Relaxed structures from a DFT study of these cases:
- H2 adsorbed on amorphous SiO2 with 4.1 OH per nm², carrying the product of O-H* + Ru(EtCp)(dmpd) → O-Ru(EtCp)* + Hdmpd
- the reaction Ru(EtCp)* + H2 → RuH(EtCp)* + H* (with that H on an atom that held the fragment) on amorphous SiO2 with 4.1 OH per nm², carrying the product of O-H* + Ru(EtCp)(dmpd) → O-Ru(EtCp)* + Hdmpd
- the reaction Ru(EtCp)* + H2 → RuH* + EtCpH on amorphous SiO2 with 4.1 OH per nm², carrying the product of O-H* + Ru(EtCp)(dmpd) → O-Ru(EtCp)* + Hdmpd

They can include metastable forms and reference structures, such as a clean host or a free molecule. Learned potentials proposed many of the starting structures, and made any amorphous part.

A slab (C7H22O60RuSi29), relaxed in r2SCAN+rVV10 with the first 34 atoms held:
119
Lattice="12.0481 0 0 -0.1842 12.0409 0 0 0 27.5" pbc="T T F"
H 6.495 8.504 6
H 1.397 2.37 6.221
H 5.891 4.253 6.189
H 11.44 11.547 6.236
O 0.269 11.59 6.618
O 0.771 2.226 6.933
O 8.161 3.645 7.092
H 10.634 4.226 7.212
Si 6.606 3.958 7.436
Si 6.571 8.685 7.449
Si 0.771 0.764 7.654
O 7.192 10.182 7.744
H 2.94 4.14 7.884
Si 9.444 3.98 8.027
O 5.941 2.668 8.148
O 7.549 7.546 8.092
O 5.076 8.57 8.086
O 2.237 0.405 8.21
O 6.488 5.182 8.481
O 9.145 0.083 8.704
O 11.695 0.874 8.784
O 9.067 5.368 8.81
O 3.884 10.753 8.875
O 9.703 2.679 8.951
Si 7.654 6.183 8.968
Si 7.948 10.878 9
Si 3.326 0.06 9.346
Si 10.2 1.178 9.301
Si 4.285 9.267 9.312
O 8.806 9.659 9.647
O 2.968 8.441 9.835
O 6.863 11.426 10.101
O 5.329 9.28 10.562
O 2.308 11.819 10.685
Si 3.031 4.295 9.325
O 3.039 5.891 9.443
O 4.468 1.165 9.661
Si 5.367 2.51 9.663
O 4.398 3.748 9.995
O 1.825 3.583 10.14
O 7.343 6.414 10.546
Si 2.847 7.014 10.556
O 6.541 2.607 10.787
O 10.356 1.093 10.903
O 1.39 6.76 11.224
Si 9.185 9.478 11.22
O 11.75 3.271 11.523
O 10.656 10.04 11.509
O 4.12 7.029 11.574
O 9.056 3.184 11.728
Si 1.317 3.308 11.655
O 9.02 7.961 11.723
Si 7.095 11.479 11.715
Si 10.467 2.374 11.896
Si 4.959 8.396 11.906
O 7.973 0.848 12.045
Si 7.637 2.423 11.967
Si 7.678 7.083 11.981
Si 1.997 0.281 12.136
O 8.137 10.328 12.099
O 1.971 1.918 12.219
O 0.31 11.819 12.356
O 6.398 7.969 12.483
O 1.706 4.573 12.62
Si 1.149 6.111 12.697
O 5.841 11.337 12.732
Si 11.387 10.629 12.822
O 3.981 9.245 12.869
H 5.504 5.019 12.992
O 7.969 6.066 13.194
O 11.683 6.096 13.288
O 2.729 11.602 13.266
O 10.716 1.888 13.408
O 0.174 9.373 13.399
O 7.151 2.793 13.463
O 1.902 7.202 13.65
H 4.486 2.673 13.813
C 4.86 4.873 13.844
O 10.346 11.302 13.883
Si 3.345 10.262 13.96
C 4.302 3.637 14.266
Si 1.102 8.449 14.353
Si 5.933 11.323 14.391
Si 10.28 0.762 14.48
H 4.637 6.937 14.735
Si 7.352 1.907 14.828
C 4.411 5.881 14.772
Si 8.174 6.341 14.803
H 7.346 9.575 14.788
O 6.178 0.808 14.911
O 8.75 1.089 14.872
Si 11.345 6.347 14.887
O 2.258 9.459 14.874
O 7.201 10.525 14.948
O 4.533 10.721 14.936
O 9.771 6.497 15.052
O 7.494 7.81 15.14
C 3.492 3.837 15.423
O 0.086 7.704 15.381
H 1.722 2.7 15.46
H 11.593 4.264 15.706
C 3.57 5.241 15.734
O 11.25 1.029 15.757
Ru 5.541 4.467 15.84
O 11.966 5.145 15.786
O 7.56 5.242 15.759
H 3.149 1.825 15.972
H 7.715 3.795 16.01
H 7.066 7.812 16.002
C 2.639 2.789 16.059
O 7.211 2.902 16.098
H 11.115 0.503 16.547
H 3.077 5.733 16.56
C 2.262 3.065 17.507
H 5.312 4.11 17.53
H 1.704 3.998 17.598
H 5.847 4.772 17.572
H 1.634 2.263 17.897
H 3.152 3.132 18.137

A slab (C7H20O60RuSi29), relaxed in r2SCAN+rVV10 with the first 34 atoms held:
117
Lattice="12.0481 0 0 -0.1842 12.0409 0 0 0 27.5" pbc="T T F"
H 6.495 8.504 6
H 1.397 2.37 6.221
H 5.891 4.253 6.189
H 11.44 11.547 6.236
O 0.269 11.59 6.618
O 0.771 2.226 6.933
O 8.161 3.645 7.092
H 10.634 4.226 7.212
Si 6.606 3.958 7.436
Si 6.571 8.685 7.449
Si 0.771 0.764 7.654
O 7.192 10.182 7.744
H 2.94 4.14 7.884
Si 9.444 3.98 8.027
O 5.941 2.668 8.148
O 7.549 7.546 8.092
O 5.076 8.57 8.086
O 2.237 0.405 8.21
O 6.488 5.182 8.481
O 9.145 0.083 8.704
O 11.695 0.874 8.784
O 9.067 5.368 8.81
O 3.884 10.753 8.875
O 9.703 2.679 8.951
Si 7.654 6.183 8.968
Si 7.948 10.878 9
Si 3.326 0.06 9.346
Si 10.2 1.178 9.301
Si 4.285 9.267 9.312
O 8.806 9.659 9.647
O 2.968 8.441 9.835
O 6.863 11.426 10.101
O 5.329 9.28 10.562
O 2.308 11.819 10.685
Si 3.019 4.295 9.325
O 3.029 5.891 9.45
O 4.471 1.163 9.661
Si 5.363 2.513 9.662
O 4.382 3.742 9.997
O 1.804 3.588 10.133
O 7.337 6.416 10.543
Si 2.847 7.016 10.563
O 6.543 2.626 10.778
O 10.352 1.096 10.905
O 1.397 6.769 11.246
Si 9.198 9.475 11.216
O 11.739 3.274 11.546
O 10.681 10.012 11.497
O 4.125 7.025 11.578
Si 1.307 3.308 11.651
O 9.016 7.96 11.716
Si 7.103 11.477 11.716
O 9.052 3.176 11.781
Si 10.464 2.361 11.919
Si 4.962 8.397 11.904
O 7.955 0.86 12.041
Si 7.614 2.433 11.976
Si 7.673 7.083 11.978
Si 2.006 0.28 12.137
O 8.169 10.347 12.094
O 1.967 1.916 12.201
O 0.328 11.797 12.37
O 6.4 7.98 12.485
O 1.719 4.569 12.616
Si 1.174 6.112 12.72
Si 11.41 10.594 12.815
O 5.869 11.314 12.752
O 3.981 9.247 12.861
O 7.962 6.072 13.194
O 11.718 6.1 13.328
O 2.758 11.616 13.263
O 10.745 1.848 13.42
H 4.377 4.504 13.44
O 0.205 9.34 13.387
O 7.082 2.788 13.466
O 1.949 7.191 13.67
O 10.353 11.257 13.869
Si 3.365 10.272 13.955
H 3.818 2.069 14.402
Si 1.149 8.447 14.361
Si 5.96 11.295 14.412
Si 10.274 0.712 14.471
C 4.282 4.762 14.486
H 4.81 6.947 14.51
O 8.737 1.074 14.806
Si 7.341 1.882 14.808
H 1.436 2.866 14.781
Si 8.224 6.414 14.783
O 6.186 0.78 14.941
Si 11.318 6.442 14.897
O 9.777 6.845 14.922
O 2.278 9.483 14.876
H 7.324 9.533 14.929
O 4.556 10.696 14.943
O 7.226 10.503 14.978
C 4.539 6.056 15.057
O 7.398 7.775 15.222
H 1.688 1.217 15.358
C 3.483 2.433 15.376
O 0.154 7.725 15.416
C 1.972 2.258 15.512
C 3.892 3.859 15.533
H 11.409 4.321 15.665
O 7.845 5.19 15.72
H 6.623 7.56 15.75
O 11.173 0.937 15.8
Ru 5.867 4.621 15.832
O 11.713 5.208 15.865
H 3.991 1.818 16.125
O 7.255 2.884 16.098
H 7.934 3.622 16.058
H 11.129 0.282 16.498
H 1.628 2.555 16.504
C 4.358 5.941 16.469
C 3.963 4.586 16.756
H 4.487 6.728 17.199
H 3.78 4.179 17.74

A slab (C7H20O60RuSi29), relaxed in r2SCAN+rVV10 with the first 34 atoms held:
117
Lattice="12.0481 0 0 -0.1842 12.0409 0 0 0 27.5" pbc="T T F"
H 6.495 8.504 6
H 1.397 2.37 6.221
H 5.891 4.253 6.189
H 11.44 11.547 6.236
O 0.269 11.59 6.618
O 0.771 2.226 6.933
O 8.161 3.645 7.092
H 10.634 4.226 7.212
Si 6.606 3.958 7.436
Si 6.571 8.685 7.449
Si 0.771 0.764 7.654
O 7.192 10.182 7.744
H 2.94 4.14 7.884
Si 9.444 3.98 8.027
O 5.941 2.668 8.148
O 7.549 7.546 8.092
O 5.076 8.57 8.086
O 2.237 0.405 8.21
O 6.488 5.182 8.481
O 9.145 0.083 8.704
O 11.695 0.874 8.784
O 9.067 5.368 8.81
O 3.884 10.753 8.875
O 9.703 2.679 8.951
Si 7.654 6.183 8.968
Si 7.948 10.878 9
Si 3.326 0.06 9.346
Si 10.2 1.178 9.301
Si 4.285 9.267 9.312
O 8.806 9.659 9.647
O 2.968 8.441 9.835
O 6.863 11.426 10.101
O 5.329 9.28 10.562
O 2.308 11.819 10.685
Si 3.023 4.293 9.326
O 3.023 5.889 9.45
O 4.468 1.166 9.66
Si 5.364 2.512 9.664
O 4.392 3.75 9.995
O 1.818 3.576 10.139
O 7.337 6.413 10.544
Si 2.842 7.017 10.561
O 6.535 2.614 10.793
O 10.35 1.09 10.903
O 1.389 6.773 11.24
Si 9.193 9.472 11.217
O 11.741 3.269 11.525
O 10.671 10.018 11.502
O 4.122 7.027 11.572
O 9.05 3.18 11.741
Si 1.308 3.307 11.655
O 9.014 7.957 11.719
Si 7.1 11.473 11.715
Si 10.461 2.368 11.9
Si 4.958 8.397 11.904
Si 7.626 2.425 11.975
Si 7.672 7.08 11.98
Si 2.002 0.281 12.137
O 7.96 0.85 12.052
O 8.159 10.337 12.095
O 1.963 1.917 12.219
O 0.32 11.805 12.359
O 6.395 7.973 12.484
O 1.698 4.575 12.615
Si 1.154 6.115 12.712
O 5.856 11.307 12.739
Si 11.402 10.607 12.816
H 4.931 4.88 12.934
O 3.973 9.244 12.862
O 7.961 6.066 13.195
O 11.691 6.111 13.309
O 2.744 11.612 13.268
O 10.718 1.873 13.407
O 0.194 9.354 13.392
O 7.144 2.785 13.48
O 1.923 7.193 13.666
C 4.559 4.846 13.949
O 10.355 11.276 13.876
Si 3.354 10.267 13.958
H 4.043 2.68 14.225
Si 1.127 8.447 14.361
Si 5.954 11.288 14.397
Si 10.299 0.737 14.476
C 4.069 3.68 14.632
H 4.706 6.988 14.62
Si 7.363 1.872 14.824
C 4.462 5.961 14.849
Si 8.189 6.382 14.795
O 6.196 0.776 14.914
O 8.771 1.078 14.874
Si 11.317 6.411 14.893
O 2.269 9.473 14.878
H 7.33 9.53 14.9
O 4.55 10.695 14.938
O 9.759 6.726 14.982
O 7.221 10.498 14.96
O 7.407 7.778 15.205
O 0.12 7.722 15.405
H 11.489 4.291 15.638
Ru 5.764 4.497 15.599
O 11.276 0.99 15.747
O 7.71 5.192 15.73
H 2.711 1.399 15.82
O 11.801 5.179 15.827
H 6.656 7.604 15.781
C 3.693 4.048 15.955
O 7.212 2.861 16.117
H 7.853 3.631 16.118
C 3.959 5.458 16.09
H 11.295 0.341 16.452
H 4.294 1.401 16.601
C 3.247 1.681 16.729
C 3.103 3.171 17.01
H 3.797 6.034 16.99
H 2.04 3.43 17.103
H 2.836 1.093 17.55
H 3.558 3.421 17.974

A slab (H12O60RuSi29), relaxed in r2SCAN+rVV10 with the first 34 atoms held:
102
Lattice="12.0481 0 0 -0.1842 12.0409 0 0 0 27.5" pbc="T T F"
H 6.495 8.504 6
H 1.397 2.37 6.221
H 5.891 4.253 6.189
H 11.44 11.547 6.236
O 0.269 11.59 6.618
O 0.771 2.226 6.933
O 8.161 3.645 7.092
H 10.634 4.226 7.212
Si 6.606 3.958 7.436
Si 6.571 8.685 7.449
Si 0.771 0.764 7.654
O 7.192 10.182 7.744
H 2.94 4.14 7.884
Si 9.444 3.98 8.027
O 5.941 2.668 8.148
O 7.549 7.546 8.092
O 5.076 8.57 8.086
O 2.237 0.405 8.21
O 6.488 5.182 8.481
O 9.145 0.083 8.704
O 11.695 0.874 8.784
O 9.067 5.368 8.81
O 3.884 10.753 8.875
O 9.703 2.679 8.951
Si 7.654 6.183 8.968
Si 7.948 10.878 9
Si 3.326 0.06 9.346
Si 10.2 1.178 9.301
Si 4.285 9.267 9.312
O 8.806 9.659 9.647
O 2.968 8.441 9.835
O 6.863 11.426 10.101
O 5.329 9.28 10.562
O 2.308 11.819 10.685
Si 3 4.293 9.332
O 2.99 5.889 9.464
O 4.473 1.164 9.663
Si 5.361 2.52 9.672
O 4.375 3.749 9.987
O 1.796 3.582 10.157
O 7.294 6.46 10.51
Si 2.85 7.021 10.578
O 6.512 2.634 10.835
O 10.313 1.08 10.905
Si 9.207 9.475 11.21
O 1.416 6.794 11.301
O 10.693 10 11.481
O 11.721 3.24 11.563
O 4.148 7.02 11.565
Si 1.29 3.303 11.676
O 9.001 7.967 11.715
Si 7.092 11.473 11.705
O 9.028 3.154 11.814
Si 10.441 2.334 11.936
Si 7.657 7.085 11.944
Si 4.967 8.393 11.913
Si 7.583 2.442 12.042
Si 2.016 0.281 12.141
O 7.889 0.857 12.109
O 8.201 10.376 12.105
O 1.96 1.913 12.224
O 0.334 11.794 12.365
O 6.413 7.984 12.505
O 1.679 4.566 12.643
O 5.846 11.225 12.701
Si 1.168 6.116 12.763
O 3.95 9.231 12.848
Si 11.449 10.562 12.791
O 7.974 5.941 13.021
O 11.704 6.163 13.346
O 0.275 9.309 13.307
O 2.76 11.61 13.27
O 10.717 1.772 13.413
O 7.114 2.774 13.579
O 1.964 7.153 13.747
O 10.407 11.187 13.892
Si 3.357 10.254 13.955
H 7.897 10.112 14.257
Si 1.16 8.443 14.363
Si 5.951 11.199 14.351
Si 10.328 0.649 14.503
Si 8.411 6.062 14.585
O 9.669 7.09 14.722
Si 7.39 1.764 14.844
O 6.214 0.681 14.865
O 8.786 0.96 14.885
Si 11.205 6.576 14.872
O 2.264 9.497 14.89
O 7.164 10.268 14.863
O 4.561 10.649 14.939
O 8.761 4.648 15.256
O 7.061 6.737 15.329
O 0.1 7.805 15.406
O 11.151 0.843 15.876
Ru 6.84 4.636 15.911
H 10.519 4.801 15.911
O 11.333 5.339 15.891
H 11.996 0.412 16.002
H 7.189 7.338 16.069
O 7.223 2.589 16.269
H 8.02 2.636 16.811
H 7.11 5.066 17.385
